Relaxed surfaces of NiTiSn6Ga16O40 (P1)

Miller indices refer to the conventional cell with roughly a = 10.2 Å, b = 7.3 Å, c = 9.9 Å, alpha = 90.0°, beta = 90.1°, gamma = 89.9°. A slab's termination, or an adsorbate's site, needn't be the most stable one. Unless it was free, the lattice is the bulk crystal's, which may come from another functional.

A (101) slab (32 Ga, 2 Ni, 80 O, 12 Sn and 2 Ti atoms), relaxed in r2SCAN with the first 52 atoms held:
128
Lattice="7.344 0 0 0.0044 14.2773 0 0 0 28.9677" pbc="T T F"
O 5.425 6.797 11.595
O 0.147 4.517 11.731
O 3.583 4.357 11.796
Ga 1.86 12.686 11.941
Ga 5.509 12.567 12.224
O 1.953 0.515 12.299
O 5.422 0.414 12.402
O 0.093 12.889 12.604
O 3.584 12.788 12.716
Ga 0.027 0.668 12.853
Ga 3.667 0.586 13.082
O 5.407 8.825 13.184
O 1.928 9.111 13.179
O 0.123 6.548 13.373
O 3.56 6.46 13.526
Ga 1.865 7.26 13.647
O 7.276 2.387 13.696
Sn 0.024 4.378 13.722
Ga 5.481 6.96 13.703
Sn 3.687 4.285 13.805
O 3.747 2.285 13.869
O 5.518 5.018 14.079
O 5.505 12 14.197
O 1.854 4.65 14.47
O 1.887 11.749 14.498
O 0.118 0.07 14.661
Ga 0.023 12.476 14.729
Ti 3.699 12.372 14.818
Ga 5.555 9.621 14.853
Ni 1.828 9.902 14.932
O 3.618 14.243 14.903
O 7.337 10.297 15.03
O 3.722 10.186 15.19
O 5.618 7.772 15.418
O 1.745 8.079 15.357
Ga 7.343 1.725 15.48
Ga 3.716 1.736 15.718
O 3.794 3.823 15.946
O 7.234 3.997 15.862
O 5.632 1.906 16.235
O 1.747 2.063 16.154
Ga 1.796 4.152 16.374
Ga 5.54 4.104 16.636
O 7.277 12.479 16.627
O 3.788 12.306 16.679
O 1.767 10.067 16.823
O 5.623 9.918 16.963
Ga 7.319 10.694 17.124
O 1.928 5.854 17.241
Ga 3.747 10.412 17.21
Sn 1.841 7.831 17.345
Sn 5.513 7.724 17.407
O 7.148 4.022 7.117
O 4.496 4.41 7.119
O 7.263 7.632 7.357
Ga 5.647 3.081 7.619
O 1.863 5.166 7.623
O 3.748 7.577 7.632
Ga 0.15 5.893 7.726
Ti 3.567 5.783 7.817
O 5.406 1.303 7.873
Ni 1.322 3.366 8.055
O 1.099 1.592 8.202
Ga 7.345 9.098 8.416
Ga 3.688 9.102 8.628
O 0.035 11.107 8.575
O 3.663 11.048 8.685
O 1.777 9.275 9.047
O 5.587 9.386 9.077
Ga 1.828 11.486 9.238
Ga 5.555 11.45 9.331
O 7.211 5.614 9.531
O 3.827 5.416 9.587
O 5.645 3.209 9.654
Sn 5.591 0.878 9.815
O 1.942 3.255 9.815
Sn 1.801 1.006 10.012
O 5.519 13.188 10.048
O 1.895 13.266 10.011
Ga 0.043 3.796 10.086
Ga 3.812 3.528 10.19
O 3.752 1.573 10.356
O 3.689 8.554 10.56
O 7.3 1.377 10.829
O 7.336 8.344 10.798
O 1.783 11.015 11.077
Sn 1.841 9.045 11.181
Sn 5.505 8.985 11.228
O 5.556 10.976 11.208
Ga 3.66 6.207 11.298
Ga 0.013 6.395 11.251
O 1.929 6.914 11.514
O 5.377 5.752 17.502
O 3.693 1.254 17.702
O 3.686 8.488 17.741
O 0.024 0.857 18.026
O 7.339 8.214 17.997
O 1.79 3.652 18.302
Ga 0.063 13.203 18.328
Sn 1.847 1.655 18.407
O 5.842 3.497 18.44
Ga 3.687 12.975 18.375
Sn 5.527 1.526 18.541
O 1.982 13.638 18.639
O 5.435 13.52 18.728
O 0.119 11.324 18.875
O 3.619 11.16 18.953
Ga 1.771 5.319 19.119
Ga 5.716 5.201 19.315
O 1.921 7.623 19.433
O 5.397 7.363 19.516
O 0.098 5.787 19.824
Ga 0.002 7.745 19.917
Ga 3.666 7.77 20.132
O 3.265 5.806 20.216
O 1.918 1.476 20.365
O 5.455 1.208 20.495
O 4.315 4.827 20.464
O 0.134 13.279 20.619
Ga 1.881 13.968 20.604
Ga 5.508 13.669 20.692
Sn 0.06 11.058 20.844
O 3.569 13.2 20.825
O 7.198 9.123 21.041
Sn 3.63 11.06 20.963
O 3.816 9.14 21.262
O 5.548 11.763 21.352
O 1.81 11.383 21.68

A (101) slab (32 Ga, 2 Ni, 80 O, 12 Sn and 2 Ti atoms), relaxed in r2SCAN with the first 60 atoms held:
128
Lattice="7.344 0 0 0.0044 14.2773 0 0 0 29.4308" pbc="T T F"
O 0.118 0.07 11.527
Ga 0.023 12.476 11.595
Ga 5.555 9.621 11.718
Ti 3.699 12.372 11.684
Ni 1.828 9.902 11.798
O 3.618 14.243 11.768
O 7.337 10.297 11.896
O 3.722 10.186 12.055
O 1.745 8.079 12.223
Ga 7.343 1.725 12.346
O 5.618 7.772 12.284
Ga 3.716 1.736 12.584
O 7.234 3.997 12.728
O 3.794 3.823 12.812
O 1.747 2.063 13.02
O 5.632 1.906 13.101
Ga 1.796 4.152 13.24
Ga 5.54 4.104 13.502
O 3.788 12.306 13.545
O 7.277 12.479 13.493
O 1.767 10.067 13.689
O 5.623 9.918 13.829
Ga 7.319 10.694 13.99
O 1.928 5.854 14.107
Ga 3.747 10.412 14.076
Sn 1.841 7.831 14.211
Sn 5.513 7.724 14.273
O 5.404 5.752 14.353
O 3.674 1.208 14.498
O 3.679 8.5 14.585
O 0.026 0.881 14.843
O 0.011 8.158 14.933
O 1.771 3.599 15.089
Sn 5.515 1.495 15.22
Sn 1.843 1.636 15.171
Ga 0.066 13.221 15.237
O 5.601 3.476 15.294
Ga 3.675 13.017 15.294
O 1.977 13.779 15.531
O 5.433 13.63 15.608
O 0.155 11.35 15.744
O 3.591 11.19 15.81
Ga 1.864 5.242 15.955
Ga 5.513 5.123 16.237
O 1.961 7.348 16.313
O 5.43 7.247 16.416
O 0.097 5.444 16.617
O 3.588 5.344 16.73
Ga 0.036 7.501 16.867
Ga 3.675 7.419 17.096
O 5.411 1.381 17.198
O 1.932 1.666 17.192
O 0.131 13.381 17.387
O 3.568 13.293 17.54
O 7.284 9.22 17.71
Sn 0.032 11.211 17.736
Ga 5.489 13.793 17.717
Ga 1.873 14.093 17.661
Sn 3.695 11.118 17.819
O 3.755 9.118 17.883
O 3.67 8.848 7.295
O 7.343 8.5 7.629
O 1.767 11.222 7.728
Sn 1.884 9.307 8.033
O 5.588 11.113 7.994
Sn 5.448 9.178 8.098
Ga 0.023 6.584 8.324
O 5.396 6.945 8.309
Ga 3.648 6.269 8.435
O 1.964 7.116 8.355
O 0.118 4.763 8.473
O 3.558 4.481 8.619
Ga 1.841 12.563 8.937
O 1.86 0.239 9.072
O 5.505 0.117 9.214
Ga 5.536 12.44 9.212
O 0.092 12.687 9.606
O 3.602 12.705 9.613
Ga 0.019 0.536 9.731
Ga 3.67 0.475 9.859
O 5.422 8.854 10.05
O 1.925 9.214 10.051
O 0.103 6.712 10.277
Sn 0.041 4.347 10.415
O 3.572 6.591 10.39
O 7.28 2.341 10.479
Ga 1.865 7.364 10.51
Sn 3.688 4.209 10.569
Ga 5.491 6.984 10.612
O 3.756 2.204 10.667
O 5.525 5.027 10.879
O 5.492 11.913 11.151
O 1.853 4.628 11.282
O 1.896 11.74 11.384
O 5.537 11.844 18.178
O 5.524 4.416 18.307
O 1.852 11.527 18.444
O 1.874 4.276 18.625
Ga 5.554 2.31 18.71
O 0.073 6.97 18.756
Ga 0.023 5.107 18.923
Ni 1.843 2.395 18.981
Ti 3.693 4.936 19.043
O 3.656 6.826 19
O 0.008 2.655 19.112
O 3.724 2.61 19.171
O 5.591 0.39 19.401
O 1.804 0.552 19.374
Ga 7.33 8.672 19.573
Ga 3.717 8.649 19.727
O 3.775 10.781 19.93
O 7.284 10.783 19.903
O 1.854 9.054 20.26
Ga 1.847 10.988 20.332
O 5.534 8.989 20.372
Ga 5.537 10.997 20.546
O 7.221 4.896 20.746
O 3.823 4.6 20.775
O 1.794 2.53 20.906
Ga 7.298 3.144 20.984
Ga 3.767 2.752 21.086
Sn 1.845 0.073 21.301
Sn 5.619 0.153 21.346
O 5.629 2.341 21.322
O 1.924 12.423 21.437
O 5.487 12.488 21.591
O 3.654 0.848 21.805
O 0.109 0.588 22.06

A (021) slab (48 Ga, 3 Ni, 120 O, 18 Sn and 3 Ti atoms), relaxed in r2SCAN with the first 76 atoms held:
192
Lattice="10.3203 0 0 -0.0409 21.0907 0 0 0 25.2845" pbc="T T F"
O 0.252 0.292 10.745
O 10.077 10.85 10.715
O 10.213 16.072 10.728
O 0.302 5.505 10.793
O 3.445 10.178 10.845
O 6.819 20.743 10.839
O 3.126 4.983 10.858
O 7.029 15.511 10.853
O 6.905 5.041 11.043
O 7.023 10.334 11.035
O 3.31 15.593 11.03
O 3.255 20.852 11.048
O 8.458 1.356 12.187
O 8.64 6.625 12.189
O 1.865 11.913 12.191
O 1.699 17.251 12.244
O 1.909 6.689 12.311
O 1.724 1.399 12.41
O 8.607 12.022 12.37
O 8.469 17.244 12.355
O 5.426 0.853 12.488
O 4.877 6.059 12.498
O 4.868 11.42 12.472
O 5.344 16.591 12.506
Sn 10.255 0.212 12.713
Ti 0.075 5.513 12.724
Sn 0.051 10.815 12.692
Ga 10.238 16.05 12.722
Ga 3.208 10.401 12.811
Ga 2.862 15.57 12.848
Ga 7.063 20.958 12.792
Ga 7.397 5.06 12.862
Ga 3.146 5.185 12.895
Ga 7.299 10.293 12.913
Ga 7.158 15.718 12.856
Ga 2.932 20.809 12.922
O 9.104 4.213 13.119
O 1.502 9.515 13.061
O 1.231 14.733 13.114
O 8.742 20.058 13.098
O 8.841 14.915 13.249
O 1.412 4.328 13.257
O 8.993 9.509 13.268
O 1.273 19.946 13.31
O 3.785 3.453 13.37
O 6.7 8.598 13.395
O 6.502 13.999 13.391
O 3.525 19.079 13.435
O 6.716 3.452 13.544
O 6.435 19.312 13.542
O 3.81 8.761 13.565
O 3.604 14.02 13.613
Ga 8.215 13.246 13.741
Ga 8.392 2.547 13.845
Ga 2.111 2.644 13.76
Ga 8.459 7.77 13.818
Ga 2.084 7.921 13.809
Ni 1.916 18.212 13.846
Ga 8.156 18.438 13.798
Ga 1.903 13.118 13.853
Sn 5.229 2.176 13.954
Sn 5.222 7.411 13.952
Sn 5.084 12.72 13.964
Sn 5.081 17.929 13.963
O 10.099 1.581 14.158
O 10.235 6.803 14.171
O 0.233 12.113 14.188
O 0.283 17.326 14.236
O 3.467 0.909 14.288
O 7.05 6.242 14.296
O 6.841 11.473 14.282
O 3.107 16.804 14.302
O 7.045 1.065 14.478
O 3.331 6.324 14.473
O 3.277 11.582 14.491
O 6.885 16.862 14.486
O 9.473 15.452 7.953
O 8.252 15.79 8.655
O 1.828 0.001 8.757
O 1.884 5.347 8.765
O 8.47 10.548 8.769
O 1.688 10.345 8.916
O 8.557 20.97 8.897
O 8.554 5.23 9.035
O 5.408 9.898 8.973
O 1.896 15.685 8.958
O 4.808 20.488 8.958
O 5.274 4.557 9.095
O 5.113 15.054 9.132
Sn 0.099 20.055 9.248
Sn 10.149 9.475 9.263
Ga 2.889 3.819 9.405
Ga 7.073 14.33 9.443
Ti 0.071 14.703 9.404
Ga 7.07 3.869 9.534
Ga 10.111 4.175 9.517
O 8.711 8.143 9.493
Ga 7.053 9.181 9.454
Ga 3.228 14.416 9.503
O 1.527 18.678 9.482
Ga 3.199 19.701 9.455
O 1.206 2.938 9.573
O 1.351 13.356 9.556
Ga 7.401 19.541 9.593
O 8.78 2.893 9.698
Ga 2.82 8.942 9.654
O 6.491 2.063 9.845
O 1.185 8.001 9.806
O 3.711 12.616 9.843
O 8.955 13.541 9.775
O 9.076 18.639 9.762
O 3.517 7.239 9.885
O 6.633 12.612 9.888
O 6.712 17.863 9.863
O 3.565 2.161 9.965
O 3.784 17.947 10.023
O 6.464 7.422 10.065
Ga 8.177 1.25 10.249
Ga 2.028 11.792 10.247
Ga 1.881 1.271 10.27
Ni 1.939 6.317 10.338
Ga 8.176 6.552 10.314
Ga 8.368 11.815 10.314
Ga 2.067 17.059 10.269
Sn 5.049 0.79 10.383
Sn 5.084 6.027 10.43
Sn 5.18 11.305 10.381
Sn 5.202 16.618 10.438
Ga 8.434 16.959 10.38
O 1.914 2.659 15.608
O 8.41 13.188 15.601
O 8.606 18.492 15.592
O 1.952 18.515 15.694
O 8.559 2.79 15.771
O 1.485 7.961 15.756
O 8.609 7.95 15.792
O 1.778 13.335 15.796
O 5.047 2.16 15.935
O 5.49 7.436 15.919
O 4.902 17.954 15.938
Ga 10.28 6.655 16.026
O 5.233 12.715 15.952
Sn 0.043 1.657 16.232
Ti 0.093 17.422 16.182
Ga 3.232 1.222 16.295
Ga 2.897 6.406 16.327
Ga 7.079 11.848 16.256
Sn 0.005 12.14 16.252
Ga 7.352 16.981 16.337
Ga 7.213 1.219 16.401
Ga 7.164 6.559 16.378
Ga 3.132 11.775 16.434
Ga 3.179 17.157 16.445
O 6.384 10.147 16.608
O 9.088 16.159 16.608
O 1.499 0.345 16.687
O 1.282 5.528 16.674
O 1.476 10.85 16.666
O 8.925 0.365 16.798
O 8.836 5.673 16.821
O 8.807 10.879 16.777
Ni 2.351 9.199 16.886
Ga 7.995 9.262 16.924
O 3.894 15.48 16.916
O 1.466 16.243 16.881
O 6.466 4.924 17.048
Ga 8.407 19.664 17.047
O 3.77 20.675 16.966
Ga 8.151 3.972 17.119
O 3.61 4.86 17.135
Ga 2.211 14.548 17.087
O 6.767 15.396 17.141
Ga 2.013 19.727 17.12
O 6.607 20.659 17.064
Ga 1.921 3.799 17.203
Ga 8.433 14.359 17.156
Sn 5.063 3.512 17.409
Sn 5.123 8.8 17.354
Sn 5.264 14.072 17.416
O 0.031 18.909 17.366
Sn 5.171 19.321 17.369
O 3.357 7.786 17.515
O 3.75 10.273 17.484
O 0.223 3.071 17.635
O 10.082 13.604 17.613
O 7.023 18.3 17.682
O 6.922 2.56 17.804
O 6.971 13.003 17.85
O 3.406 13.183 17.846
O 3.336 2.466 17.861
O 6.964 7.998 17.94
O 3.33 18.417 17.962

A (010) slab (32 Ga, 2 Ni, 80 O, 12 Sn and 2 Ti atoms), relaxed in r2SCAN with the first 64 atoms held:
128
Lattice="9.8884 0 0 0.0227 10.3203 0 0 0 27.7861" pbc="T T F"
O 3.084 3.46 11.021
O 0.381 3.784 11.046
O 6.894 8.646 11.044
Ga 1.27 2.108 11.129
O 7.525 4.883 11.136
Sn 1.783 5.225 11.149
Ga 8.593 7.4 11.129
O 9.48 9.105 11.075
O 2.423 10.093 11.133
Ti 8.104 0.079 11.157
O 9.403 1.413 11.245
O 6.862 1.916 11.18
Ga 8.478 3.149 11.203
O 0.448 6.715 11.209
Ga 1.405 8.389 11.176
O 3.012 7.038 11.253
O 4.473 1.514 12.867
O 1.923 1.882 12.887
Ga 3.559 3.222 12.941
O 5.46 6.71 12.861
O 7.984 7.055 12.885
Sn 3.122 0.066 12.974
Ga 6.23 2.092 13.013
O 2.49 4.885 12.978
Sn 6.765 5.229 12.97
Ga 3.706 7.313 12.999
Ga 6.388 8.466 12.969
O 7.422 10.24 12.963
O 7.96 3.336 13.079
O 5.361 3.82 13.077
O 1.898 8.625 13.092
O 4.568 9.005 13.059
O 9.488 1.253 14.734
O 0.396 6.523 14.738
O 3.075 6.856 14.694
O 2.428 0.25 14.829
O 6.826 1.727 14.795
Ga 8.614 2.887 14.776
Sn 1.791 5.102 14.829
O 7.544 5.371 14.811
Ga 8.488 7.183 14.835
Ga 1.228 8.234 14.804
Ga 8.137 10.264 14.825
Ga 1.373 1.922 14.864
O 3.038 3.292 14.928
O 6.886 8.497 14.897
O 9.381 8.864 14.924
O 0.447 3.625 14.954
O 5.531 3.557 16.548
Ni 6.483 1.946 16.631
O 7.964 3.133 16.568
Sn 6.796 5.11 16.642
Ga 3.553 7.098 16.599
O 1.95 8.456 16.551
O 4.508 8.776 16.573
Sn 3.21 10.251 16.645
O 7.446 0.311 16.689
O 4.67 1.306 16.733
Ga 3.729 2.967 16.669
O 2.52 5.423 16.658
O 5.356 6.467 16.729
Ga 6.268 8.186 16.665
O 1.973 1.723 16.775
O 7.983 6.911 16.761
O 0.382 3.44 7.221
O 9.333 1.154 7.316
O 0.353 6.33 7.304
O 2.86 6.861 7.263
O 9.543 8.663 7.282
O 2.214 0.124 7.381
O 6.76 2.096 7.422
O 7.657 5.279 7.413
Ga 8.472 2.871 7.463
Sn 1.791 4.983 7.485
Ga 1.346 8.004 7.529
Ga 1.271 1.732 7.594
O 2.925 3.332 7.586
Ga 8.474 7.01 7.6
O 7.112 8.536 7.684
Ga 8.32 10.008 7.762
O 4.462 8.778 9.149
Ni 6.487 2.02 9.247
Sn 6.835 5.11 9.22
Ga 3.544 7.076 9.197
Sn 3.139 10.259 9.174
O 7.469 0.357 9.343
O 4.612 1.335 9.28
Ga 3.717 3.004 9.284
O 7.998 3.13 9.288
O 5.524 3.594 9.281
O 2.49 5.416 9.312
O 5.372 6.489 9.313
Ga 6.229 8.222 9.312
O 1.915 8.402 9.262
O 1.884 1.717 9.417
O 8.041 6.863 9.456
O 3.042 3.519 18.318
O 6.979 8.718 18.282
Ti 8.154 0.12 18.467
O 6.869 1.92 18.487
Ga 1.332 2.1 18.525
O 7.458 4.861 18.518
Sn 1.779 5.263 18.533
O 3.046 7.044 18.54
Ga 8.589 7.373 18.498
O 2.524 10.056 18.537
O 0.39 3.785 18.579
Ga 1.472 8.398 18.612
O 9.519 9.098 18.551
O 9.447 1.449 18.685
Ga 8.457 3.169 18.7
O 0.449 6.746 18.696
O 7.592 7.024 20.133
Ga 6.548 8.622 20.112
O 7.289 0.052 20.203
O 2.317 1.836 20.175
Ga 3.4 3.415 20.18
Ga 6.251 1.87 20.288
O 5.197 3.507 20.3
Sn 6.56 5.065 20.317
Ga 3.664 7.059 20.327
O 4.762 8.682 20.276
O 2.621 5.132 20.382
Sn 3.377 10.222 20.357
O 7.692 3.312 20.572
O 2.257 8.506 20.606
O 4.775 1.048 21.045
O 5.149 6.201 21.031

A (001) slab (32 Ga, 2 Ni, 80 O, 12 Sn and 2 Ti atoms), relaxed in r2SCAN with the first 64 atoms held:
128
Lattice="7.344 0 0 -0.0037 10.3203 0 0 0 33.8014" pbc="T T F"
O 3.743 3.587 12.334
O 7.272 3.78 12.28
O 3.579 6.517 12.273
O 0.143 6.678 12.337
Ga 7.339 2.067 13.108
Ga 3.663 8.192 13.167
Ga 3.712 1.91 13.287
Ga 0.054 8.379 13.266
Sn 3.684 5.074 13.673
Sn 0.02 5.198 13.677
O 5.629 1.674 13.778
O 1.743 1.844 13.828
O 5.421 8.417 13.818
O 1.965 8.577 13.865
O 3.67 0.204 14.302
O 0.018 10.049 14.325
O 1.85 4.876 14.405
O 5.514 5.413 14.378
O 3.79 3.258 14.897
O 0.119 7.005 14.928
O 7.231 3.441 14.958
O 3.556 6.836 14.978
Sn 5.508 10.23 15.022
Sn 1.84 0.047 15.084
Ga 1.793 3.198 15.434
Ga 5.477 7.074 15.452
Ga 5.536 2.982 15.589
Ga 1.861 7.329 15.619
O 5.598 1.288 16.447
O 1.768 1.519 16.385
O 5.403 8.779 16.369
O 1.925 8.988 16.563
O 1.924 3.826 17.238
O 5.4 3.582 17.345
O 5.615 6.471 17.252
O 1.741 6.736 17.42
Ga 1.86 2.105 18.147
Ga 5.551 8.198 18.124
Ga 5.509 1.823 18.268
Ni 1.825 8.345 18.376
Sn 5.509 5.06 18.652
Sn 1.837 5.18 18.682
O 7.333 8.562 18.72
O 3.584 1.641 18.776
O 0.093 1.791 18.765
O 3.718 8.371 18.758
O 5.505 0.047 19.299
O 1.883 9.978 19.342
O 0.007 4.916 19.43
O 3.676 5.403 19.415
O 5.426 3.231 19.868
O 1.958 3.376 19.864
O 5.619 6.95 19.852
O 1.764 7.154 19.854
Ga 0.023 0.022 20.012
Ti 3.696 10.206 20.005
Ga 0.032 3.102 20.37
Ga 3.743 7.135 20.372
Ga 3.671 2.884 20.478
Ga 7.316 7.398 20.506
O 0.122 1.419 21.26
O 3.785 8.868 21.301
O 3.618 1.176 21.361
O 7.274 9.03 21.384
O 1.946 3.7 7.25
O 5.415 3.177 7.276
O 5.598 6.412 7.261
O 1.731 6.92 7.525
Ga 1.848 2.255 8.331
Sn 5.45 4.798 8.375
Ga 5.567 7.817 8.37
Ga 5.491 1.823 8.496
Sn 1.809 5.189 8.511
O 0.152 1.599 8.731
Ni 1.805 8.275 8.667
O 3.492 1.529 8.806
O 7.297 8.538 8.834
O 3.742 8.349 8.859
O 7.288 4.811 9.317
O 5.492 0.125 9.411
O 3.686 5.347 9.358
O 1.873 9.909 9.537
O 5.393 3.163 9.952
O 1.928 3.38 9.986
O 1.739 7.054 9.993
Ga 0.027 0.071 10.102
O 5.615 6.93 10.062
Ti 3.681 10.196 10.131
Ga 0.015 3.214 10.486
Ga 3.761 7.025 10.467
Ga 3.633 2.926 10.603
Ga 7.287 7.421 10.651
O 0.084 1.498 11.324
O 3.772 8.849 11.396
O 3.605 1.204 11.461
O 7.287 9.071 11.494
O 7.284 3.748 22.203
O 3.596 6.484 22.168
O 3.742 3.519 22.257
O 0.122 6.694 22.26
Ga 7.337 1.993 22.972
Ga 3.655 8.192 23.027
Ga 3.736 1.806 23.194
Ga 0.064 8.463 23.156
Sn 3.697 5.028 23.589
Sn 0.031 5.196 23.601
O 5.645 1.695 23.656
O 1.726 1.815 23.706
O 5.408 8.422 23.691
O 1.955 8.561 23.653
O 5.516 5.501 24.247
O 1.858 4.745 24.281
O 3.679 0.218 24.359
O 0 10.025 24.367
O 3.856 3.312 24.881
O 3.506 6.747 24.912
O 0.172 6.9 24.907
O 7.178 3.561 25.01
Ga 1.746 3.09 25.205
Ga 5.461 7.152 25.186
Sn 1.821 0.156 25.268
Ga 5.574 2.715 25.337
Ga 1.878 7.53 25.329
Sn 5.489 10.084 25.268
O 5.639 1.312 26.447
O 1.772 1.757 26.409
O 5.431 8.476 26.399
O 1.963 8.925 26.446
